Relaxed structures from a DFT study of B2H6 adsorbed on hydroxylated α-Al2O3(0001), with 15.3 bridging OH per nm²

They can include metastable forms and reference structures, such as a clean host or a free molecule. Learned potentials proposed many of the starting structures, and made any amorphous part.

A slab (Al49B2H27O84), relaxed in r2SCAN+rVV10 with the first 35 atoms held:
162
Lattice="12.5758 0 0 -6.2879 10.891 0 0 0 28" pbc="T T F"
Al 0.001 0 5
Al 8.085 1.556 5
Al 3.594 3.112 5
Al -0.897 4.668 5
Al 7.187 6.224 5
Al 2.696 7.78 5
Al -1.796 9.335 5
O 11.002 0.59 5.137
O 1.299 1.069 5.137
O 3.871 1.453 5.137
O 6.511 2.146 5.137
O 9.383 2.625 5.137
O -0.621 3.009 5.137
O 2.019 3.702 5.137
O 4.892 4.181 5.137
O 7.464 4.565 5.137
O -2.472 5.258 5.137
O 0.401 5.737 5.137
O 2.972 6.121 5.137
O 5.612 6.814 5.137
O -4.091 7.293 5.137
O -1.519 7.677 5.137
O 1.121 8.369 5.137
O 3.994 8.848 5.137
O 6.565 9.233 5.137
O -3.37 9.925 5.137
O -0.498 10.404 5.137
O 2.074 10.789 5.137
Al 5.391 1.038 6.002
Al 0.899 2.594 6.002
Al 8.984 4.149 6.002
Al 4.492 5.705 6.002
Al 0.001 7.261 6.002
Al -4.49 8.817 6.002
Al 3.594 10.373 6.002
Al 2.696 0.52 6.281
Al 10.78 2.075 6.281
Al 6.289 3.631 6.281
Al 1.798 5.187 6.281
Al -2.694 6.742 6.281
Al 5.39 8.298 6.281
Al 0.899 9.854 6.28
O 4.274 0.065 7.282
O 6.788 0.559 7.278
O 9.597 0.933 7.279
O -0.216 1.622 7.28
O 2.297 2.115 7.277
O 5.106 2.489 7.279
O 7.868 3.177 7.281
O 10.382 3.671 7.278
O 0.615 4.045 7.279
O 3.377 4.733 7.281
O 5.891 5.227 7.278
O 8.699 5.601 7.279
O -1.114 6.289 7.28
O 1.399 6.783 7.278
O 4.208 7.156 7.279
O 6.97 7.845 7.281
O -3.092 8.339 7.279
O -0.283 8.712 7.278
O 2.479 9.4 7.28
O 4.993 9.894 7.278
O -4.774 10.268 7.28
Al 0.001 0 8.149
Al -1.794 9.334 8.148
Al 8.086 1.554 8.151
Al 3.594 3.111 8.152
Al -0.897 4.666 8.151
Al 7.187 6.222 8.152
Al 2.697 7.778 8.152
Al 5.387 1.039 8.612
Al 0.896 2.595 8.611
Al 8.979 4.149 8.611
Al 4.489 5.706 8.613
Al 0 7.261 8.611
Al -4.495 8.818 8.612
Al 3.59 10.373 8.611
O 8.36 0.121 9.463
O 11.185 0.478 9.466
O 1.112 0.965 9.464
O 3.867 1.676 9.463
O 6.694 2.034 9.467
O 9.196 2.52 9.466
O -0.624 3.232 9.463
O 2.203 3.59 9.467
O 4.706 4.075 9.467
O 7.462 4.789 9.465
O -2.289 5.145 9.467
O 0.214 5.631 9.466
O 2.97 6.344 9.463
O 5.797 6.702 9.468
O 8.299 7.189 9.466
O -1.521 7.899 9.461
O 1.305 8.257 9.468
O 3.807 8.744 9.466
O 6.565 9.456 9.466
O -3.191 9.811 9.477
O -0.684 10.297 9.464
Al 2.692 0.521 10.389
Al 10.779 2.073 10.387
Al 6.29 3.63 10.39
Al 1.798 5.185 10.387
Al -2.695 6.739 10.381
Al 5.39 8.296 10.39
Al 0.902 9.853 10.389
Al 12.551 0.018 10.716
Al 8.063 1.577 10.723
Al 3.572 3.133 10.723
Al -0.92 4.686 10.722
Al 7.165 6.244 10.724
Al 2.673 7.8 10.723
Al -1.812 9.35 10.714
O 6.934 0.446 11.605
H 4.833 0.605 11.639
O 9.604 1.098 11.566
O -0.423 1.541 11.625
O 2.447 2.001 11.609
H 0.327 2.16 11.644
O 5.113 2.653 11.566
O 7.662 3.097 11.629
O -2.047 3.555 11.607
O 0.621 4.21 11.566
O 3.169 4.654 11.628
O 6.038 5.111 11.608
O 8.707 5.773 11.571
O -1.318 6.21 11.624
O 1.545 6.667 11.608
H -0.558 6.818 11.643
O 4.213 7.322 11.568
O 6.761 7.764 11.63
O -2.925 8.22 11.626
O -0.275 8.881 11.568
O 2.272 9.321 11.627
O 5.141 9.779 11.609
O -4.775 10.449 11.589
O -2.209 10.88 11.616
H 8.414 3.712 11.654
H 3.922 5.269 11.651
H 7.509 8.381 11.672
H 3.025 9.936 11.651
H 7.308 0.168 12.445
H -1.66 3.275 12.44
H 6.423 4.83 12.442
H 1.933 6.385 12.439
H -2.485 7.873 12.407
H 5.536 9.499 12.439
H 9.774 1.347 12.474
H 2.825 1.737 12.451
H 5.282 2.889 12.478
H 0.791 4.46 12.474
H 8.862 6.043 12.476
H 4.384 7.576 12.474
H -0.11 9.13 12.477
H -4.696 10.806 12.475
H -2.935 9.829 13.528
H 3.218 0.828 14.339
B -2.466 10.692 14.399
H -1.277 10.676 14.393
H -4.549 9.249 14.633
B -3.36 9.216 14.606
H -2.771 8.184 14.705
H -2.883 10.049 15.492

A slab (Al49B2H27O84), relaxed in r2SCAN+rVV10 with the first 35 atoms held:
162
Lattice="12.5758 0 0 -6.2879 10.891 0 0 0 28" pbc="T T F"
Al 0.001 0 5
Al 8.085 1.556 5
Al 3.594 3.112 5
Al -0.897 4.668 5
Al 7.187 6.224 5
Al 2.696 7.78 5
Al -1.796 9.335 5
O 11.002 0.59 5.137
O 1.299 1.069 5.137
O 3.871 1.453 5.137
O 6.511 2.146 5.137
O 9.383 2.625 5.137
O -0.621 3.009 5.137
O 2.019 3.702 5.137
O 4.892 4.181 5.137
O 7.464 4.565 5.137
O -2.472 5.258 5.137
O 0.401 5.737 5.137
O 2.972 6.121 5.137
O 5.612 6.814 5.137
O -4.091 7.293 5.137
O -1.519 7.677 5.137
O 1.121 8.369 5.137
O 3.994 8.848 5.137
O 6.565 9.233 5.137
O -3.37 9.925 5.137
O -0.498 10.404 5.137
O 2.074 10.789 5.137
Al 5.391 1.038 6.002
Al 0.899 2.594 6.002
Al 8.984 4.149 6.002
Al 4.492 5.705 6.002
Al 0.001 7.261 6.002
Al -4.49 8.817 6.002
Al 3.594 10.373 6.002
Al 2.696 0.52 6.281
Al 10.78 2.075 6.281
Al 6.289 3.631 6.281
Al 1.798 5.187 6.281
Al -2.694 6.742 6.281
Al 5.39 8.298 6.281
Al 0.899 9.854 6.28
O 4.274 0.065 7.282
O 6.788 0.559 7.278
O 9.597 0.933 7.279
O -0.216 1.622 7.28
O 2.297 2.115 7.277
O 5.106 2.489 7.279
O 7.868 3.177 7.281
O 10.382 3.671 7.278
O 0.615 4.045 7.279
O 3.377 4.733 7.28
O 5.891 5.227 7.278
O 8.699 5.601 7.279
O -1.115 6.289 7.28
O 1.399 6.783 7.278
O 4.208 7.156 7.279
O 6.97 7.845 7.281
O -3.092 8.339 7.279
O -0.283 8.712 7.278
O 2.479 9.4 7.28
O 4.993 9.894 7.278
O -4.774 10.268 7.28
Al 0.001 0 8.149
Al -1.794 9.334 8.148
Al 8.085 1.554 8.151
Al 3.594 3.111 8.152
Al -0.897 4.666 8.15
Al 7.187 6.222 8.152
Al 2.697 7.778 8.152
Al 5.387 1.039 8.612
Al 0.896 2.595 8.611
Al 8.979 4.149 8.611
Al 4.489 5.706 8.613
Al 0 7.261 8.611
Al -4.495 8.818 8.612
Al 3.59 10.373 8.611
O 8.359 0.121 9.463
O 11.185 0.478 9.465
O 1.112 0.965 9.464
O 3.867 1.676 9.464
O 6.694 2.034 9.467
O 9.196 2.52 9.466
O -0.624 3.232 9.463
O 2.203 3.59 9.467
O 4.706 4.075 9.467
O 7.462 4.789 9.464
O -2.289 5.145 9.467
O 0.213 5.631 9.465
O 2.97 6.344 9.463
O 5.797 6.702 9.468
O 8.299 7.189 9.466
O -1.521 7.9 9.461
O 1.305 8.257 9.468
O 3.807 8.744 9.466
O 6.565 9.456 9.466
O -3.191 9.811 9.478
O -0.684 10.298 9.464
Al 2.693 0.521 10.389
Al 10.779 2.073 10.387
Al 6.29 3.63 10.39
Al 1.798 5.185 10.387
Al -2.695 6.739 10.381
Al 5.39 8.296 10.39
Al 0.902 9.853 10.389
Al 12.551 0.019 10.716
Al 8.062 1.577 10.723
Al 3.572 3.133 10.723
Al -0.921 4.686 10.722
Al 7.165 6.244 10.724
Al 2.673 7.8 10.723
Al -1.812 9.35 10.715
O 6.934 0.445 11.606
H 4.832 0.604 11.642
O 9.604 1.098 11.566
O -0.423 1.541 11.625
O 2.447 2.001 11.608
H 0.327 2.16 11.644
O 5.113 2.653 11.567
O 7.662 3.097 11.628
O -2.047 3.555 11.607
O 0.621 4.21 11.566
O 3.169 4.654 11.628
O 6.039 5.111 11.608
O 8.707 5.774 11.571
O -1.318 6.21 11.624
O 1.545 6.667 11.608
H -0.558 6.817 11.642
O 4.213 7.322 11.568
O 6.76 7.764 11.63
O -2.925 8.219 11.627
O -0.275 8.88 11.568
O 2.272 9.321 11.628
O 5.141 9.779 11.61
O -4.776 10.45 11.589
O -2.21 10.879 11.618
H 8.414 3.712 11.654
H 3.922 5.269 11.651
H 7.509 8.381 11.673
H 3.025 9.936 11.651
H 7.309 0.168 12.444
H -1.661 3.275 12.44
H 6.424 4.83 12.442
H 1.933 6.385 12.439
H -2.481 7.871 12.405
H 5.536 9.499 12.439
H 9.774 1.347 12.474
H 2.822 1.737 12.452
H 5.281 2.892 12.478
H 0.79 4.46 12.474
H 8.861 6.047 12.476
H 4.385 7.575 12.474
H -0.109 9.129 12.477
H -4.695 10.807 12.474
H -2.952 9.829 13.528
H 3.12 0.814 14.341
B -2.536 10.695 14.422
H -1.348 10.715 14.457
H -4.58 9.185 14.571
B -3.39 9.191 14.586
H -2.77 8.179 14.702
H -2.974 10.037 15.494

A slab (Al49B2H27O84), relaxed in r2SCAN+rVV10 with the first 35 atoms held:
162
Lattice="12.5758 0 0 -6.2879 10.891 0 0 0 28" pbc="T T F"
Al 0.001 0 5
Al 8.085 1.556 5
Al 3.594 3.112 5
Al -0.897 4.668 5
Al 7.187 6.224 5
Al 2.696 7.78 5
Al -1.796 9.335 5
O 11.002 0.59 5.137
O 1.299 1.069 5.137
O 3.871 1.453 5.137
O 6.511 2.146 5.137
O 9.383 2.625 5.137
O -0.621 3.009 5.137
O 2.019 3.702 5.137
O 4.892 4.181 5.137
O 7.464 4.565 5.137
O -2.472 5.258 5.137
O 0.401 5.737 5.137
O 2.972 6.121 5.137
O 5.612 6.814 5.137
O -4.091 7.293 5.137
O -1.519 7.677 5.137
O 1.121 8.369 5.137
O 3.994 8.848 5.137
O 6.565 9.233 5.137
O -3.37 9.925 5.137
O -0.498 10.404 5.137
O 2.074 10.789 5.137
Al 5.391 1.038 6.002
Al 0.899 2.594 6.002
Al 8.984 4.149 6.002
Al 4.492 5.705 6.002
Al 0.001 7.261 6.002
Al -4.49 8.817 6.002
Al 3.594 10.373 6.002
Al 2.695 0.519 6.28
Al 10.78 2.075 6.281
Al 6.289 3.631 6.281
Al 1.797 5.187 6.281
Al -2.694 6.742 6.281
Al 5.39 8.298 6.281
Al 0.899 9.854 6.281
O 4.276 0.066 7.28
O 6.789 0.56 7.278
O 9.598 0.933 7.279
O -0.216 1.622 7.28
O 2.297 2.115 7.278
O 5.107 2.489 7.279
O 7.868 3.177 7.282
O 10.382 3.671 7.278
O 0.614 4.045 7.279
O 3.377 4.733 7.28
O 5.89 5.227 7.279
O 8.699 5.601 7.279
O -1.114 6.289 7.281
O 1.399 6.783 7.278
O 4.208 7.156 7.279
O 6.97 7.845 7.281
O -3.092 8.338 7.277
O -0.283 8.713 7.279
O 2.479 9.401 7.28
O 4.992 9.894 7.278
O -4.775 10.268 7.279
Al -1.796 9.334 8.148
Al 0.001 -0.001 8.151
Al 8.087 1.554 8.152
Al 3.594 3.111 8.151
Al -0.898 4.667 8.152
Al 7.188 6.222 8.152
Al 2.697 7.778 8.151
Al 5.388 1.039 8.608
Al 0.895 2.596 8.611
Al 8.98 4.15 8.612
Al 4.489 5.706 8.612
Al -0.002 7.262 8.611
Al -4.495 8.817 8.611
Al 3.592 10.373 8.612
O 8.361 0.121 9.464
O 11.186 0.478 9.469
O 1.11 0.964 9.464
O 3.868 1.676 9.462
O 6.693 2.031 9.471
O 9.197 2.52 9.466
O -0.623 3.233 9.463
O 2.203 3.591 9.466
O 4.706 4.075 9.467
O 7.462 4.788 9.464
O -2.289 5.147 9.468
O 0.214 5.633 9.466
O 2.97 6.344 9.464
O 5.796 6.701 9.469
O 8.299 7.188 9.467
O -1.521 7.901 9.463
O 1.305 8.257 9.467
O 3.808 8.743 9.466
O 6.564 9.456 9.465
O -3.187 9.813 9.465
O -0.682 10.3 9.466
Al 2.689 0.519 10.38
Al 10.781 2.074 10.389
Al 6.29 3.629 10.388
Al 1.797 5.185 10.388
Al -2.694 6.742 10.39
Al 5.392 8.297 10.388
Al 0.902 9.852 10.386
Al 12.554 0.02 10.724
Al 8.064 1.577 10.724
Al 3.57 3.133 10.723
Al -0.921 4.689 10.723
Al 7.164 6.243 10.724
Al 2.674 7.798 10.722
Al -1.815 9.352 10.716
O 4.082 0.001 11.604
O 6.949 0.441 11.623
H 4.819 0.635 11.556
O 9.605 1.1 11.569
O -0.422 1.542 11.627
O 2.441 2.001 11.601
H 0.332 2.156 11.647
O 5.112 2.65 11.57
O 7.661 3.098 11.627
O -2.046 3.556 11.609
O 0.62 4.213 11.567
O 3.17 4.653 11.629
O 6.038 5.109 11.61
O 8.706 5.771 11.569
O -1.322 6.211 11.628
O 1.547 6.668 11.609
H -0.568 6.825 11.65
O 4.215 7.322 11.568
O 6.763 7.765 11.629
O -2.941 8.231 11.611
O -0.275 8.882 11.567
O 2.275 9.32 11.627
O 5.142 9.778 11.611
H 3.031 9.932 11.648
O -4.765 10.438 11.57
H 8.414 3.713 11.652
H 3.922 5.268 11.651
H 7.517 8.379 11.652
H 7.378 0.135 12.426
H -1.656 3.273 12.439
H 6.427 4.824 12.441
H 1.938 6.385 12.439
H -2.554 7.953 12.444
H 5.532 9.495 12.441
H 9.769 1.354 12.476
H 2.801 1.735 12.45
H 5.278 2.907 12.477
H 0.789 4.466 12.474
H 8.874 6.024 12.477
H 4.383 7.575 12.474
H -0.099 9.117 12.478
H -4.6 10.695 12.477
H 5.179 0.501 13.579
B 4.27 0.097 14.438
H 3.302 0.79 14.375
H -2.102 9.802 14.419
B 5.828 0.844 14.66
H 5.914 2.031 14.7
H 6.795 0.154 14.756
H 4.943 0.448 15.534

A slab (Al49B2H27O84), relaxed in r2SCAN+rVV10 with the first 35 atoms held:
162
Lattice="12.5758 0 0 -6.2879 10.891 0 0 0 28" pbc="T T F"
Al 0.001 0 5
Al 8.085 1.556 5
Al 3.594 3.112 5
Al -0.897 4.668 5
Al 7.187 6.224 5
Al 2.696 7.78 5
Al -1.796 9.335 5
O 11.002 0.59 5.137
O 1.299 1.069 5.137
O 3.871 1.453 5.137
O 6.511 2.146 5.137
O 9.383 2.625 5.137
O -0.621 3.009 5.137
O 2.019 3.702 5.137
O 4.892 4.181 5.137
O 7.464 4.565 5.137
O -2.472 5.258 5.137
O 0.401 5.737 5.137
O 2.972 6.121 5.137
O 5.612 6.814 5.137
O -4.091 7.293 5.137
O -1.519 7.677 5.137
O 1.121 8.369 5.137
O 3.994 8.848 5.137
O 6.565 9.233 5.137
O -3.37 9.925 5.137
O -0.498 10.404 5.137
O 2.074 10.789 5.137
Al 5.391 1.038 6.002
Al 0.899 2.594 6.002
Al 8.984 4.149 6.002
Al 4.492 5.705 6.002
Al 0.001 7.261 6.002
Al -4.49 8.817 6.002
Al 3.594 10.373 6.002
Al 2.696 0.519 6.281
Al 10.78 2.075 6.281
Al 6.289 3.631 6.281
Al 1.797 5.187 6.281
Al -2.694 6.742 6.281
Al 5.391 8.299 6.281
Al 0.898 9.854 6.28
O 4.275 0.066 7.28
O 6.789 0.559 7.278
O 9.598 0.933 7.279
O -0.217 1.621 7.281
O 2.297 2.115 7.278
O 5.106 2.489 7.279
O 7.869 3.177 7.281
O 10.382 3.671 7.279
O 0.615 4.045 7.279
O 3.377 4.733 7.281
O 5.891 5.227 7.278
O 8.7 5.6 7.279
O -1.114 6.289 7.281
O 1.399 6.782 7.277
O 4.208 7.157 7.279
O 6.97 7.845 7.281
O -3.092 8.338 7.278
O -0.284 8.712 7.279
O 2.479 9.401 7.28
O 4.992 9.895 7.278
O -4.774 10.268 7.279
Al 2.695 7.778 8.148
Al 8.085 1.555 8.151
Al 3.594 3.111 8.152
Al -0.897 4.666 8.152
Al 7.188 6.222 8.151
Al -1.796 9.334 8.151
Al -6.285 10.89 8.152
Al 5.386 1.04 8.611
Al 0.896 2.595 8.612
Al 8.981 4.15 8.612
Al 4.49 5.706 8.611
Al -0.003 7.261 8.611
Al -4.493 8.817 8.612
Al 3.591 10.374 8.608
O 8.36 0.12 9.462
O 11.184 0.476 9.471
O 1.112 0.964 9.466
O 3.868 1.677 9.463
O 6.694 2.035 9.466
O 9.197 2.52 9.467
O -0.623 3.233 9.464
O 2.202 3.591 9.468
O 4.705 4.077 9.466
O 7.462 4.788 9.463
O -2.288 5.145 9.469
O 0.214 5.632 9.467
O 2.97 6.345 9.463
O 5.797 6.701 9.467
O 8.299 7.187 9.466
O -1.52 7.9 9.465
O 1.304 8.257 9.465
O 3.809 8.744 9.466
O 6.564 9.456 9.464
O -3.187 9.813 9.469
O -0.686 10.3 9.464
Al 2.697 0.518 10.388
Al 10.781 2.073 10.389
Al 6.289 3.629 10.387
Al 1.797 5.186 10.39
Al -2.693 6.741 10.388
Al 5.394 8.297 10.386
Al 0.892 9.854 10.381
Al 12.556 0.021 10.724
Al 8.062 1.577 10.723
Al 3.57 3.133 10.723
Al -0.921 4.687 10.724
Al 7.165 6.242 10.722
Al 2.676 7.796 10.715
Al -1.819 9.355 10.724
O 6.932 0.445 11.601
H 4.824 0.601 11.647
O 9.602 1.095 11.57
O -0.423 1.542 11.627
O 2.446 2 11.609
O 5.112 2.657 11.567
O 7.661 3.097 11.629
O -2.046 3.553 11.611
O 0.621 4.215 11.569
O 3.169 4.655 11.628
O 6.039 5.112 11.609
H 3.923 5.269 11.65
O 8.706 5.766 11.568
O -1.321 6.209 11.629
O 1.55 6.675 11.611
O 4.216 7.326 11.567
O 6.766 7.765 11.627
O -2.943 8.223 11.611
H 7.522 8.376 11.649
O -0.273 8.882 11.57
O 2.286 9.335 11.604
O 5.151 9.776 11.622
H 3.023 9.968 11.555
O -4.767 10.435 11.569
O -2.218 10.877 11.627
H 0.329 2.157 11.652
H 8.414 3.712 11.651
H -0.568 6.823 11.652
H 2.836 1.717 12.439
H -1.657 3.268 12.441
H 6.43 4.829 12.439
H 1.937 6.397 12.444
H -2.552 7.939 12.441
H 5.579 9.473 12.427
H 7.291 0.18 12.451
H 9.767 1.355 12.477
H 5.28 2.91 12.474
H 0.789 4.467 12.477
H 8.874 6.02 12.474
H 4.39 7.564 12.478
H -0.108 9.139 12.477
H -4.604 10.69 12.476
H 3.381 9.886 13.577
H 2.427 8.278 14.427
B 2.479 9.466 14.435
H 1.493 10.132 14.364
H 10.35 0.559 14.688
B 4.014 10.26 14.657
H 5.002 9.602 14.765
H 3.138 9.845 15.532
